Relaxed structures from a DFT study of Cr on Ga's site at the threading screw (c-type) dislocation in GaN (P63mc)

They can include metastable forms and reference structures, such as a clean host or a free molecule. Learned potentials proposed many of the starting structures, and made any amorphous part.

The defect in the dipole's cell (CrGa335N336, net moment 3 μB), relaxed in r2SCAN:
672
Lattice="17.5781 -19.2567 2.5678 20.6375 19.2567 -2.5087 0 0 10.3674" pbc="T T T"
N 15.38 13.303 -1.399
N 16.967 10.536 -1.342
N 23.314 10.562 -1.302
N 24.897 13.327 -1.292
N 20.14 10.553 -1.244
N 18.546 13.315 -1.194
N 21.722 13.324 -1.163
N 20.115 16.085 -0.953
N 23.292 16.093 -0.993
Ga 13.751 8.7 -0.92
Ga 26.525 8.724 -0.882
Ga 15.346 11.455 -0.805
Ga 15.345 5.95 -0.659
Ga 24.926 5.986 -0.669
Ga 16.942 8.704 -0.685
Ga 23.331 8.727 -0.664
Ga 24.927 11.475 -0.731
Ga 20.136 8.718 -0.597
Ga 18.536 11.461 -0.622
Ga 21.732 11.47 -0.598
Ga 16.933 14.212 -0.581
Ga 18.542 5.964 -0.508
Ga 21.735 5.978 -0.508
Ga 20.127 14.214 -0.465
Ga 23.322 14.222 -0.511
N 4.246 3.24 -0.253
Ga 16.955 3.213 -0.326
Ga 20.146 3.225 -0.274
Ga 23.331 3.244 -0.337
Ga 18.515 16.959 -0.249
Ga 21.703 16.965 -0.229
Ga 12.198 0.461 0.02
Ga 15.386 0.467 -0.007
Ga 18.569 0.471 0.007
Ga 21.74 0.484 0.019
Ga 24.885 0.517 -0.001
N 32.765 3.187 0.019
N 7.494 3.23 0.057
N 9.263 0.388 0.233
Ga 2.629 2.288 0.229
Ga 23.385 -2.262 0.386
Ga 5.826 2.287 0.351
Ga 34.438 2.255 0.379
N 28.254 -3.164 0.484
Ga 13.826 -2.284 0.482
N 9.052 5.951 0.5
N 31.221 5.963 0.486
Ga 26.566 -2.234 0.617
Cr 31.22 2.137 0.682
N 29.631 3.186 0.709
N 10.62 8.705 0.693
N 29.656 8.729 0.743
Ga 24.982 -5.015 0.783
N 8.948 -3.146 0.776
N 10.739 3.214 0.806
N 7.431 -5.927 0.92
Ga 12.244 -5.024 0.909
Ga 10.634 -2.244 0.938
Ga 9.05 2.385 0.87
Ga 7.393 5.032 0.87
Ga 32.855 4.999 0.851
N 28.065 5.959 0.939
N 12.222 5.945 0.97
N 13.793 8.698 1.036
Ga 10.651 -7.772 1.144
Ga 26.569 -7.781 1.078
N 31.38 -3.159 1.133
Ga 8.986 7.78 1.147
N 26.488 8.729 1.073
N 15.391 11.443 1.148
Ga 28.154 -4.996 1.183
N 24.901 11.495 1.224
N 5.813 -3.165 1.314
Ga 29.711 5.023 1.339
N 15.372 5.921 1.298
N 24.905 5.955 1.287
N 16.965 8.688 1.269
N 23.315 8.721 1.29
N 18.554 11.465 1.331
Ga 29.74 -7.787 1.441
Ga 9.063 -4.985 1.363
N 13.801 3.137 1.438
N 26.5 3.178 1.352
Ga 10.583 5.024 1.389
N 18.553 5.933 1.447
N 21.732 5.948 1.447
N 20.139 8.707 1.356
N 21.727 11.48 1.355
N 16.976 14.228 1.373
N 23.31 14.252 1.443
Ga 7.479 -7.772 1.501
N 34.517 -3.165 1.508
Ga 29.741 -2.191 1.523
Ga 12.164 7.787 1.534
N 20.139 14.237 1.489
N 16.973 3.166 1.632
N 23.336 3.184 1.621
Ga 28.116 7.8 1.552
Ga 13.757 10.537 1.642
Ga 31.327 -5.03 1.673
N 7.162 -0.372 1.662
N 28.247 0.364 1.72
N 20.155 3.179 1.682
Ga 26.524 10.565 1.719
N 18.549 16.995 1.704
N 21.714 17.002 1.725
Ga 5.877 -5.031 1.784
N 1.021 -0.408 1.849
N 4.163 -0.39 1.803
N 32.867 -0.356 1.85
Ga 26.531 5.058 1.829
Ga 15.347 7.783 1.837
Ga 15.369 13.259 1.832
Ga 7.396 -2.253 1.888
N 36.064 -0.408 1.912
N 15.415 0.395 1.949
Ga 28.114 2.291 1.88
Ga 13.752 5.028 1.867
Ga 24.931 7.811 1.853
Ga 16.951 10.528 1.888
Ga 23.334 10.56 1.927
Ga 24.929 13.318 1.936
N 29.555 -0.253 2.029
N 12.251 0.289 1.976
N 18.59 0.418 1.963
N 21.777 0.426 1.976
N 24.981 0.416 1.964
Ga 18.545 7.791 1.996
Ga 21.739 7.805 2.003
Ga 20.14 10.547 1.986
Ga 18.542 13.288 2.034
Ga 32.9 -2.283 2.134
Ga 12.23 2.219 2.054
Ga 16.95 5.042 2.097
Ga 23.339 5.061 2.09
Ga 21.734 13.302 2.066
N 18.604 -16.024 2.248
Ga 4.248 -2.279 2.185
N 2.616 2.352 2.185
Ga 20.146 5.052 2.165
Ga 23.322 16.057 2.233
N 15.382 -16.035 2.304
N 17.018 -2.337 2.279
N 20.21 -2.326 2.264
N 23.415 -2.321 2.345
Ga 8.805 0.343 2.307
Ga 15.382 2.288 2.317
Ga 24.942 2.316 2.293
N 5.803 2.38 2.3
N 34.43 2.351 2.341
Ga 20.128 16.042 2.274
N 13.838 -2.362 2.434
Ga 18.565 2.3 2.399
Ga 21.753 2.31 2.4
N 16.995 -13.293 2.502
N 20.209 -13.285 2.509
N 18.614 -5.071 2.486
N 21.813 -5.062 2.535
N 18.606 -10.551 2.606
N 17.01 -7.815 2.631
N 20.213 -7.807 2.617
N 15.419 -5.081 2.585
N 26.647 -2.339 2.597
Ga 2.599 0.462 2.586
Ga 5.716 0.474 2.582
N 13.779 -13.301 2.657
N 23.424 -13.289 2.689
N 15.399 -10.557 2.686
N 21.815 -10.546 2.683
N 25.012 -5.049 2.739
Ga 17.007 -0.453 2.701
Ga 20.184 -0.445 2.705
Ga 23.374 -0.431 2.735
Ga 34.481 0.447 2.676
Ga 37.653 0.453 2.661
Ga 31.372 0.575 2.692
N 31.179 2.477 2.653
Ga 17.007 -16.976 2.797
N 13.812 -7.818 2.797
N 23.414 -7.8 2.754
Ga 13.846 -0.46 2.753
Ga 26.578 -0.43 2.761
N 8.964 2.27 2.826
N 7.422 5.061 2.824
N 32.842 5.09 2.808
N 12.198 -10.541 2.914
N 25.017 -10.55 2.915
N 12.233 -5.092 2.861
N 10.68 -2.422 2.898
N 26.604 -7.797 3.034
Ga 18.617 -3.202 2.979
Ga 21.805 -3.189 3.016
Ga 4.2 3.213 2.973
Ga 15.409 -14.232 3.125
Ga 18.603 -14.223 3.058
Ga 21.792 -14.22 3.145
N 10.61 -7.773 3.101
N 28.204 -5.059 3.142
Ga 15.444 -3.211 3.067
Ga 10.717 -0.535 3.106
N 9.032 7.768 3.106
Ga 17.013 -11.475 3.237
Ga 20.201 -11.466 3.239
Ga 17.028 -5.963 3.204
Ga 20.21 -5.952 3.182
Ga 25.003 -3.167 3.19
Ga 32.861 3.216 3.222
Ga 15.429 -8.724 3.343
Ga 18.613 -8.714 3.256
Ga 21.798 -8.707 3.322
Ga 23.393 -5.942 3.311
N 9.011 -4.992 3.324
Ga 7.377 3.18 3.269
N 29.626 5.054 3.295
Ga 13.823 -11.478 3.39
Ga 23.384 -11.467 3.4
N 29.787 -7.797 3.398
Ga 13.854 -5.976 3.385
Ga 12.303 -3.241 3.364
N 10.628 4.972 3.351
Ga 24.976 -8.71 3.536
N 7.434 -7.755 3.458
N 29.928 -2.468 3.467
N 12.205 7.753 3.492
N 28.066 7.8 3.51
Ga 12.239 -8.707 3.573
Ga 26.56 -5.949 3.604
N 31.416 -5.082 3.623
N 13.792 10.529 3.598
Ga 10.65 -11.471 3.689
Ga 10.656 -5.935 3.728
N 5.845 -4.981 3.742
Ga 28.194 -3.23 3.703
Ga 8.979 5.926 3.724
Ga 31.288 5.952 3.715
N 26.488 10.566 3.674
N 7.429 -2.172 3.847
N 27.954 2.257 3.822
N 13.797 4.986 3.825
N 26.463 5.044 3.785
N 15.378 7.764 3.793
N 24.897 7.804 3.808
N 16.967 10.535 3.841
N 15.381 13.3 3.784
Ga 9.064 -8.696 3.905
Ga 28.151 -8.712 3.866
Ga 29.625 3.231 3.897
N 18.554 7.78 3.949
Ga 10.573 8.7 3.92
N 20.14 10.552 3.939
N 23.314 10.563 3.881
N 24.896 13.329 3.892
Ga 29.75 -5.966 4.027
Ga 9.08 -3.166 3.98
N 12.243 2.177 3.998
Ga 10.566 3.138 3.999
N 23.306 5.04 4.043
N 21.726 7.795 3.956
Ga 29.702 8.722 3.969
N 18.548 13.311 3.989
N 21.723 13.324 4.02
Ga 7.479 -5.931 4.147
N 32.988 -2.26 4.081
N 4.255 -2.233 4.141
Ga 29.73 -0.686 4.112
N 16.968 5.012 4.052
N 20.141 5.028 4.118
N 24.875 2.285 4.245
Ga 12.155 5.932 4.197
Ga 28.105 5.981 4.177
N 20.117 16.083 4.23
N 23.292 16.093 4.19
N 15.384 2.247 4.271
Ga 13.75 8.699 4.264
Ga 26.521 8.731 4.302
Ga 31.39 -3.299 4.382
N 18.56 2.265 4.353
N 21.729 2.276 4.354
Ga 15.347 11.453 4.378
Ga 5.896 -3.176 4.539
N 2.645 0.502 4.538
N 5.849 0.535 4.515
Ga 15.345 5.95 4.525
Ga 24.921 5.989 4.515
Ga 16.942 8.703 4.498
Ga 23.33 8.728 4.52
Ga 24.926 11.477 4.453
N 31.32 0.434 4.628
N 34.501 0.486 4.627
N 37.674 0.492 4.615
Ga 26.503 3.258 4.588
Ga 20.136 8.717 4.586
Ga 18.537 11.459 4.561
Ga 21.732 11.47 4.586
Ga 16.936 14.206 4.602
Ga 34.523 -3.227 4.732
N 13.778 -0.508 4.709
N 16.979 -0.49 4.656
N 20.16 -0.482 4.659
N 23.316 -0.477 4.688
N 26.403 -0.479 4.719
Ga 13.744 3.2 4.66
Ga 18.541 5.964 4.676
Ga 21.733 5.979 4.676
Ga 20.128 14.212 4.719
Ga 23.322 14.222 4.672
N 16.999 -16.916 4.755
Ga 23.324 3.245 4.848
N 18.602 -3.227 4.934
Ga 7.506 -0.403 4.901
Ga 28.009 0.517 4.931
N 4.248 3.241 4.931
Ga 16.954 3.213 4.858
Ga 20.144 3.225 4.91
Ga 18.517 16.955 4.934
N 18.602 -14.175 5.012
N 15.395 -3.232 5.024
N 21.808 -3.221 4.973
Ga 4.257 -0.449 5.037
Ga 21.704 16.965 4.954
N 15.401 -14.18 5.08
N 21.801 -14.166 5.098
N 20.214 -5.963 5.137
Ga 1.057 -0.461 5.078
Ga 32.902 -0.502 5.059
Ga 36.087 -0.474 5.138
N 10.465 -0.405 5.087
N 17.006 -11.443 5.191
N 20.209 -11.438 5.192
N 18.611 -8.704 5.21
N 17.007 -5.968 5.158
N 25.019 -3.216 5.151
Ga 12.198 0.462 5.204
Ga 15.385 0.467 5.177
Ga 18.569 0.471 5.191
Ga 21.739 0.484 5.203
Ga 24.881 0.516 5.184
N 7.495 3.23 5.241
N 32.815 3.215 5.182
N 13.804 -11.442 5.345
N 15.405 -8.706 5.297
N 21.817 -8.704 5.276
N 13.797 -5.963 5.341
N 23.422 -5.962 5.267
N 12.168 -3.206 5.328
N 23.412 -11.448 5.355
N 9.263 0.388 5.417
Ga 2.632 2.288 5.412
Ga 15.409 -16.06 5.528
Ga 18.598 -16.05 5.475
N 12.2 -8.701 5.529
N 25.018 -8.716 5.493
Ga 17.009 -2.284 5.508
Ga 20.196 -2.278 5.491
Ga 5.827 2.287 5.535
N 10.607 -11.459 5.646
N 26.622 -5.956 5.563
Ga 23.384 -2.263 5.57
Ga 34.459 2.26 5.561
Ga 17.009 -13.304 5.731
Ga 20.193 -13.296 5.737
N 10.592 -5.935 5.687
Ga 18.612 -5.035 5.715
N 28.249 -3.172 5.662
Ga 13.826 -2.283 5.666
N 9.052 5.95 5.684
N 31.232 5.963 5.673
Ga 18.607 -10.545 5.836
N 28.199 -8.727 5.824
Ga 20.205 -7.787 5.846
Ga 15.427 -5.038 5.815
Ga 21.8 -5.028 5.763
Ga 26.564 -2.238 5.801
Ga 31.258 2.254 5.825
N 29.58 3.212 5.841
Ga 13.83 -13.3 5.882
Ga 23.377 -13.302 5.915
Ga 15.423 -10.548 5.915
Ga 21.793 -10.542 5.912
N 9.02 -8.698 5.862
Ga 17.019 -7.792 5.861
N 10.62 8.704 5.877
N 29.658 8.729 5.926
Ga 13.834 -7.791 6.027
Ga 23.392 -7.785 5.983
N 29.793 -5.953 5.984
Ga 24.981 -5.017 5.967
N 8.948 -3.146 5.96
N 10.739 3.214 5.99
Ga 32.873 5.014 6.043
Ga 24.979 -10.553 6.142
Ga 12.239 -10.544 6.142
N 7.43 -5.925 6.104
Ga 12.244 -5.023 6.093
Ga 10.634 -2.244 6.122
Ga 9.05 2.385 6.054
Ga 7.394 5.032 6.054
N 28.07 5.963 6.132
N 12.222 5.945 6.154
N 13.793 8.697 6.22
Ga 10.651 -7.77 6.328
Ga 26.569 -7.783 6.262
N 31.38 -3.167 6.314
Ga 8.986 7.779 6.331
N 26.488 8.73 6.258
N 15.392 11.44 6.332
Ga 28.151 -5.001 6.367
N 24.901 11.496 6.408
Ga 9.064 -4.984 6.547
N 5.814 -3.164 6.498
N 26.503 3.173 6.544
Ga 29.717 5.016 6.518
N 15.373 5.92 6.482
N 24.906 5.955 6.47
N 16.965 8.687 6.453
N 20.14 8.706 6.54
N 23.316 8.721 6.474
N 18.555 11.463 6.515
N 21.727 11.48 6.539
Ga 29.74 -7.789 6.625
N 13.801 3.137 6.621
Ga 10.583 5.024 6.573
N 18.553 5.933 6.631
N 21.732 5.948 6.631
N 16.979 14.221 6.556
N 23.31 14.252 6.627
Ga 7.478 -7.77 6.684
N 34.523 -3.175 6.688
Ga 29.73 -2.212 6.706
Ga 12.164 7.787 6.718
Ga 28.117 7.802 6.739
N 20.139 14.236 6.673
N 7.162 -0.371 6.846
N 16.973 3.165 6.815
N 23.335 3.184 6.805
Ga 13.757 10.536 6.826
Ga 31.328 -5.035 6.857
N 28.246 0.37 6.902
N 20.155 3.179 6.866
Ga 26.524 10.565 6.903
N 18.549 16.992 6.888
N 21.714 17.002 6.909
Ga 5.877 -5.031 6.968
N 1.023 -0.409 7.033
N 4.164 -0.39 6.987
N 32.892 -0.389 7.017
Ga 26.532 5.056 7.012
Ga 15.347 7.782 7.021
Ga 24.932 7.81 7.037
Ga 15.37 13.255 7.016
Ga 7.397 -2.253 7.072
N 36.069 -0.413 7.096
N 15.414 0.395 7.133
N 18.59 0.418 7.147
N 24.978 0.416 7.147
Ga 28.144 2.306 7.052
Ga 13.752 5.027 7.051
Ga 16.951 10.527 7.072
Ga 23.335 10.56 7.111
Ga 24.93 13.318 7.12
N 29.535 -0.289 7.218
N 12.251 0.289 7.159
N 21.776 0.426 7.16
Ga 12.23 2.219 7.237
Ga 18.545 7.791 7.18
Ga 21.739 7.805 7.187
Ga 20.141 10.546 7.17
Ga 18.544 13.285 7.219
Ga 21.734 13.302 7.25
Ga 32.906 -2.301 7.317
Ga 16.95 5.042 7.281
Ga 20.146 5.051 7.349
Ga 23.339 5.06 7.274
N 18.609 -16.023 7.431
Ga 4.249 -2.279 7.369
N 20.21 -2.326 7.448
N 2.618 2.352 7.369
Ga 23.322 16.058 7.417
N 15.397 -16.029 7.486
N 17.018 -2.337 7.463
N 23.414 -2.321 7.529
Ga 8.805 0.344 7.491
Ga 15.382 2.288 7.501
Ga 24.944 2.316 7.476
N 34.444 2.337 7.522
N 5.804 2.381 7.484
Ga 20.128 16.042 7.458
N 13.838 -2.362 7.618
Ga 18.565 2.3 7.583
Ga 21.754 2.31 7.585
N 17 -13.29 7.686
N 20.211 -13.285 7.692
N 18.614 -5.071 7.669
N 21.813 -5.062 7.718
N 13.788 -13.294 7.84
N 18.608 -10.549 7.789
N 17.011 -7.814 7.814
N 20.213 -7.807 7.8
N 15.419 -5.081 7.769
N 26.648 -2.338 7.78
Ga 2.6 0.462 7.77
Ga 5.716 0.474 7.766
Ga 31.375 0.516 7.825
Ga 37.655 0.452 7.845
N 31.249 2.404 7.804
N 23.425 -13.289 7.873
N 15.402 -10.554 7.869
N 21.815 -10.546 7.866
N 23.414 -7.8 7.938
N 25.011 -5.049 7.923
Ga 13.846 -0.46 7.936
Ga 17.006 -0.453 7.885
Ga 20.184 -0.445 7.889
Ga 23.373 -0.431 7.919
Ga 26.581 -0.426 7.94
Ga 34.483 0.436 7.859
Ga 17.014 -16.974 7.981
N 13.813 -7.817 7.98
N 12.233 -5.091 8.045
N 8.964 2.27 8.01
N 7.423 5.061 8.008
N 32.849 5.066 8
N 25.016 -10.55 8.098
N 12.2 -10.539 8.098
N 10.68 -2.422 8.082
Ga 18.606 -14.222 8.241
N 26.602 -7.799 8.218
Ga 18.617 -3.201 8.163
Ga 21.805 -3.189 8.2
Ga 4.201 3.213 8.157
Ga 15.416 -14.23 8.309
Ga 21.793 -14.22 8.329
N 10.61 -7.772 8.285
N 28.2 -5.065 8.326
Ga 15.445 -3.211 8.251
Ga 10.717 -0.535 8.29
N 9.033 7.768 8.289
Ga 17.015 -11.473 8.421
Ga 20.202 -11.466 8.422
Ga 18.614 -8.713 8.44
Ga 17.028 -5.962 8.388
Ga 20.21 -5.952 8.366
Ga 25.004 -3.165 8.373
Ga 32.874 3.182 8.42
Ga 15.43 -8.722 8.527
Ga 21.798 -8.707 8.506
Ga 23.392 -5.941 8.494
N 9.011 -4.992 8.508
Ga 12.303 -3.241 8.548
Ga 7.377 3.18 8.453
N 10.628 4.972 8.535
N 29.645 5.006 8.482
Ga 13.827 -11.474 8.574
Ga 23.385 -11.467 8.584
N 7.435 -7.755 8.642
N 29.786 -7.799 8.582
Ga 13.854 -5.975 8.568
N 29.926 -2.498 8.643
Ga 24.976 -8.711 8.72
N 12.205 7.753 8.676
N 28.073 7.787 8.695
Ga 12.24 -8.706 8.757
Ga 26.558 -5.952 8.788
N 31.417 -5.091 8.807
N 13.792 10.53 8.782
Ga 10.652 -11.469 8.872
Ga 10.656 -5.935 8.912
N 5.846 -4.981 8.926
Ga 28.191 -3.236 8.89
Ga 8.98 5.926 8.908
Ga 31.292 5.94 8.895
N 26.49 10.561 8.858
Ga 28.151 -8.713 9.05
N 7.429 -2.172 9.031
N 28 2.269 9.014
N 13.797 4.986 9.008
N 26.467 5.041 8.965
N 15.378 7.764 8.977
N 24.899 7.801 8.991
Ga 9.065 -8.696 9.089
Ga 29.71 3.174 9.094
N 18.554 7.78 9.133
N 21.727 7.795 9.14
Ga 10.574 8.701 9.104
Ga 29.75 -5.969 9.21
Ga 9.08 -3.166 9.164
N 12.243 2.177 9.182
Ga 10.566 3.138 9.183
N 16.968 5.012 9.236
N 23.309 5.04 9.227
Ga 29.705 8.716 9.154
Ga 7.479 -5.931 9.331
N 32.992 -2.282 9.264
N 4.255 -2.232 9.325
Ga 29.731 -0.711 9.277
N 20.142 5.028 9.302
N 24.886 2.285 9.427
Ga 12.155 5.932 9.381
Ga 28.118 5.96 9.351
N 15.385 2.247 9.455
N 18.562 2.266 9.537
N 21.733 2.277 9.538
Ga 31.39 -3.307 9.565
Ga 5.896 -3.176 9.723
N 31.314 0.368 9.745
N 2.643 0.502 9.722
N 5.848 0.536 9.699
N 16.979 -0.49 9.839
N 20.161 -0.481 9.843
N 34.49 0.476 9.814
N 37.67 0.491 9.799
Ga 13.744 3.2 9.844
Ga 26.522 3.254 9.76
N 17.004 -16.918 9.939
Ga 34.526 -3.235 9.917
N 13.778 -0.509 9.893
N 23.319 -0.476 9.872
N 26.406 -0.475 9.901
N 18.602 -3.227 10.118
Ga 7.505 -0.403 10.084
Ga 28.022 0.506 10.109
N 18.603 -14.175 10.196
N 15.395 -3.233 10.208
N 21.809 -3.221 10.157
Ga 32.886 -0.517 10.231
Ga 4.256 -0.449 10.22
N 15.404 -14.184 10.264
N 21.801 -14.166 10.282
N 17.007 -5.968 10.342
N 20.215 -5.963 10.321
N 25.022 -3.214 10.335
Ga 1.054 -0.461 10.261
Ga 36.082 -0.476 10.321
N 10.465 -0.406 10.271
N 17.006 -11.444 10.375
N 20.209 -11.438 10.376
N 18.611 -8.704 10.394
N 13.803 -11.448 10.529
N 23.412 -11.448 10.539
N 15.405 -8.708 10.481
N 21.817 -8.703 10.46
N 13.797 -5.964 10.525
N 23.423 -5.961 10.451
N 12.168 -3.207 10.512
Ga 15.413 -16.064 10.712
Ga 18.599 -16.051 10.66
N 12.199 -8.705 10.714
N 25.018 -8.715 10.677
N 26.623 -5.954 10.748
Ga 17.009 -2.284 10.692
Ga 20.197 -2.278 10.675
N 10.608 -11.469 10.829
Ga 17.01 -13.305 10.914
Ga 20.193 -13.296 10.921
N 10.591 -5.936 10.871
Ga 18.612 -5.035 10.899
Ga 21.8 -5.028 10.947
Ga 18.607 -10.546 11.019
N 9.021 -8.702 11.046
N 28.2 -8.726 11.007
Ga 17.019 -7.793 11.045
Ga 20.205 -7.787 11.03
Ga 15.427 -5.039 10.999
Ga 13.83 -13.308 11.068
Ga 23.377 -13.301 11.099
Ga 15.423 -10.55 11.099
Ga 21.794 -10.542 11.095
Ga 13.833 -7.793 11.211
Ga 23.392 -7.785 11.167
N 29.793 -5.951 11.168
Ga 24.98 -10.552 11.326
Ga 12.239 -10.548 11.325
